Relaxed structures: P63/mmc La(0001) on Fm-3m TaN(100)

8 cells of La(0001) on 10 of TaN(100), with [1-100] along [011]; the film is strained by +3.4% and −4.5% in the plane and +0.5% along its normal. The learned potential PET-MAD placed the film on the substrate, for up to three pairs of terminations. DFT then relaxed up to 6 Å on each side of the interface, with the rest of the substrate held and the rest of the film rigid, and the same atoms of each slab alone.

The strained slab of P63/mmc La(0001) alone (La32), relaxed in r2SCAN+rVV10:
32
Lattice="6.2063 0 0 0 15.5158 0 0 0 22.4" pbc="T T F"
La 0.509 0.148 6.993
La 3.653 2.173 6.972
La 0.503 4.088 6.998
La 3.633 6.06 7.011
La 0.499 7.91 7.001
La 3.657 9.923 6.969
La 0.509 11.855 6.999
La 3.626 13.81 7.012
La 4.555 0.193 9.83
La 1.457 2.09 9.771
La 1.469 5.96 9.84
La 4.549 7.952 9.838
La 1.459 9.851 9.769
La 4.554 11.825 9.849
La 4.553 4.067 9.852
La 1.469 13.724 9.85
La 0.587 0.166 12.904
La 3.69 2.106 12.904
La 0.587 4.045 12.904
La 3.69 5.984 12.904
La 0.587 7.924 12.904
La 3.69 9.864 12.904
La 0.587 11.803 12.904
La 3.69 13.742 12.904
La 2.665 0.169 15.687
La 5.768 2.108 15.687
La 2.665 4.048 15.687
La 5.768 5.987 15.687
La 2.665 7.927 15.687
La 5.768 9.866 15.687
La 2.665 11.806 15.687
La 5.768 13.745 15.687
